Relaxed structures: P4/nmm SrHCl(001) on Fm-3m BaS(100)

5 cells of SrHCl(001) on 4 of BaS(100), with [2-10] along [011]; the film is strained by −1.1% and −1.1% in the plane and +1.3% along its normal. The learned potential PET-MAD placed the film on the substrate, for up to three pairs of terminations. DFT then relaxed up to 6 Å on each side of the interface, with the rest of the substrate held and the rest of the film rigid, and the same atoms of each slab alone.

The interface (24 Ba, 30 Cl, 30 H, 24 S and 30 Sr atoms), relaxed in r2SCAN+rVV10:
138
Lattice="9.034 0 0 0 9.034 0 0 0 51.84" pbc="T T F"
S 0.002 0.002 6.738
S 4.519 0.002 6.738
Ba 2.262 2.259 6.732
Ba 6.779 2.259 6.732
S 0.002 4.519 6.738
S 4.519 4.519 6.738
Ba 2.262 6.776 6.732
Ba 6.779 6.776 6.732
Ba 0.004 0.004 9.872
Ba 4.521 0.004 9.872
S 2.26 2.264 9.864
S 6.777 2.264 9.864
Ba 0.004 4.521 9.872
Ba 4.521 4.521 9.872
S 2.26 6.781 9.864
S 6.777 6.781 9.864
S 0 0 13.081
S 4.517 0 13.081
Ba 2.259 2.259 13.081
Ba 6.775 2.259 13.081
S 0 4.517 13.081
S 4.517 4.517 13.081
Ba 2.259 6.775 13.081
Ba 6.775 6.775 13.081
Ba 0 0 16.275
Ba 4.517 0 16.275
S 2.259 2.259 16.275
S 6.775 2.259 16.275
Ba 0 4.517 16.275
Ba 4.517 4.517 16.275
S 2.259 6.775 16.275
S 6.775 6.775 16.275
S 4.523 0.007 19.493
S 9.022 0.012 19.496
Ba 2.254 2.259 19.477
Ba 6.77 2.259 19.502
S 4.518 4.507 19.495
S 9.017 4.511 19.497
Ba 2.254 6.776 19.46
Ba 6.77 6.777 19.477
Ba 0.016 0.029 22.63
S 2.25 2.256 22.63
Ba 4.484 4.491 22.63
Ba 8.997 4.543 22.63
S 2.252 6.774 22.564
S 6.768 6.782 22.63
Ba 4.535 9.011 22.629
S 6.763 2.264 22.77
Cl 0.374 1.296 25.91
Cl 4.016 3.318 25.911
Cl 7.721 4.995 25.914
Cl 5.7 8.637 25.908
Cl 2.185 6.824 26.131
Sr 6.711 2.303 26.875
Sr 3.072 0.507 27.067
Sr 1.31 4.104 27.079
Sr 4.908 5.939 27.074
Sr 8.506 7.702 27.073
H 7.586 0.503 28.426
H 4.908 1.426 28.424
H 8.51 3.18 28.429
H 5.83 4.104 28.428
H 2.192 2.304 28.462
H 3.115 5.002 28.494
H 0.37 5.898 28.496
H 6.707 6.821 28.462
H 4.011 7.746 28.491
H 1.267 8.643 28.493
Sr 0.366 1.402 29.87
Sr 4.018 3.205 29.869
Sr 7.609 4.995 29.87
Sr 2.191 6.823 29.862
Sr 5.805 8.647 29.869
Cl 3.094 0.498 30.922
Cl 6.708 2.305 30.922
Cl 1.288 4.111 30.922
Cl 4.901 5.918 30.922
Cl 8.515 7.725 30.922
Cl 0.385 1.399 32.989
Cl 3.999 3.206 32.989
Cl 7.612 5.013 32.989
Cl 2.192 6.82 32.989
Cl 5.806 8.626 32.989
Sr 3.094 0.496 34.047
Sr 6.708 2.303 34.047
Sr 1.288 4.11 34.047
Sr 4.901 5.916 34.047
Sr 8.515 7.723 34.047
H 7.612 0.496 35.474
H 4.899 1.402 35.475
H 2.192 2.303 35.474
H 8.512 3.209 35.475
H 5.805 4.109 35.474
H 3.092 5.016 35.475
H 0.385 5.916 35.474
H 6.705 6.822 35.475
H 3.998 7.723 35.474
H 1.285 8.629 35.475
Sr 0.384 1.402 36.9
Sr 3.997 3.209 36.9
Sr 7.611 5.015 36.9
Sr 2.19 6.822 36.9
Sr 5.804 8.629 36.9
Cl 3.094 0.498 37.957
Cl 6.708 2.305 37.957
Cl 1.288 4.111 37.957
Cl 4.901 5.918 37.957
Cl 8.515 7.725 37.957
Cl 0.385 1.399 40.023
Cl 3.999 3.206 40.023
Cl 7.612 5.013 40.023
Cl 2.192 6.82 40.023
Cl 5.806 8.626 40.023
Sr 3.089 0.497 41.096
Sr 6.702 2.304 41.096
Sr 1.282 4.111 41.096
Sr 4.896 5.918 41.096
Sr 8.509 7.724 41.096
H 7.607 0.496 42.513
H 4.9 1.403 42.513
H 2.187 2.303 42.513
H 8.514 3.21 42.513
H 5.801 4.11 42.513
H 3.093 5.016 42.513
H 0.38 5.917 42.513
H 6.707 6.823 42.513
H 3.994 7.724 42.513
H 1.286 8.63 42.513
Sr 0.387 1.404 43.931
Sr 4.001 3.211 43.931
Sr 7.615 5.017 43.931
Sr 2.194 6.824 43.931
Sr 5.808 8.631 43.931
Cl 3.099 0.501 45.072
Cl 6.712 2.308 45.072
Cl 1.292 4.115 45.072
Cl 4.906 5.922 45.072
Cl 8.519 7.729 45.072

The strained slab of P4/nmm SrHCl(001) alone (30 Cl, 30 H and 30 Sr atoms), relaxed in r2SCAN+rVV10:
90
Lattice="9.034 0 0 0 9.034 0 0 0 33.6" pbc="T T F"
Cl 0.384 1.405 7.2
Cl 3.997 3.212 7.2
Cl 7.611 5.019 7.2
Cl 2.191 6.826 7.2
Cl 5.804 8.633 7.2
Sr 3.093 0.502 8.339
Sr 6.706 2.309 8.339
Sr 1.286 4.116 8.339
Sr 4.9 5.923 8.339
Sr 8.513 7.73 8.339
H 7.607 0.5 9.758
H 4.897 1.403 9.758
H 2.187 2.307 9.758
H 8.511 3.21 9.758
H 5.801 4.114 9.758
H 3.09 5.016 9.758
H 0.38 5.92 9.758
H 6.704 6.823 9.758
H 3.994 7.727 9.758
H 1.283 8.63 9.758
Sr 0.382 1.403 11.178
Sr 3.996 3.21 11.178
Sr 7.609 5.017 11.178
Sr 2.189 6.824 11.178
Sr 5.803 8.63 11.178
Cl 3.092 0.498 12.251
Cl 6.706 2.304 12.251
Cl 1.285 4.111 12.251
Cl 4.899 5.918 12.251
Cl 8.513 7.725 12.251
Cl 0.383 1.399 14.317
Cl 3.997 3.206 14.317
Cl 7.61 5.013 14.317
Cl 2.19 6.82 14.317
Cl 5.803 8.626 14.317
Sr 3.092 0.496 15.375
Sr 6.706 2.303 15.375
Sr 1.285 4.109 15.375
Sr 4.899 5.916 15.375
Sr 8.513 7.723 15.375
H 7.61 0.496 16.802
H 4.896 1.402 16.803
H 2.189 2.302 16.802
H 8.51 3.209 16.803
H 5.803 4.109 16.802
H 3.09 5.016 16.803
H 0.382 5.916 16.802
H 6.703 6.822 16.803
H 3.996 7.723 16.802
H 1.283 8.629 16.803
Sr 0.381 1.402 18.228
Sr 3.995 3.208 18.228
Sr 7.608 5.015 18.228
Sr 2.188 6.822 18.228
Sr 5.802 8.629 18.228
Cl 3.092 0.498 19.285
Cl 6.706 2.304 19.285
Cl 1.285 4.111 19.285
Cl 4.899 5.918 19.285
Cl 8.513 7.725 19.285
Cl 0.383 1.399 21.351
Cl 3.997 3.206 21.351
Cl 7.61 5.013 21.351
Cl 2.19 6.82 21.351
Cl 5.803 8.626 21.351
Sr 3.086 0.497 22.424
Sr 6.7 2.304 22.424
Sr 1.28 4.111 22.424
Sr 4.893 5.917 22.424
Sr 8.507 7.724 22.424
H 7.605 0.496 23.841
H 4.898 1.403 23.841
H 2.185 2.303 23.841
H 8.511 3.209 23.841
H 5.798 4.11 23.841
H 3.091 5.016 23.841
H 0.378 5.917 23.841
H 6.705 6.823 23.841
H 3.992 7.723 23.841
H 1.284 8.63 23.841
Sr 0.385 1.404 25.259
Sr 3.999 3.21 25.259
Sr 7.612 5.017 25.259
Sr 2.192 6.824 25.259
Sr 5.806 8.631 25.259
Cl 3.097 0.501 26.4
Cl 6.71 2.308 26.4
Cl 1.29 4.115 26.4
Cl 4.904 5.922 26.4
Cl 8.517 7.729 26.4
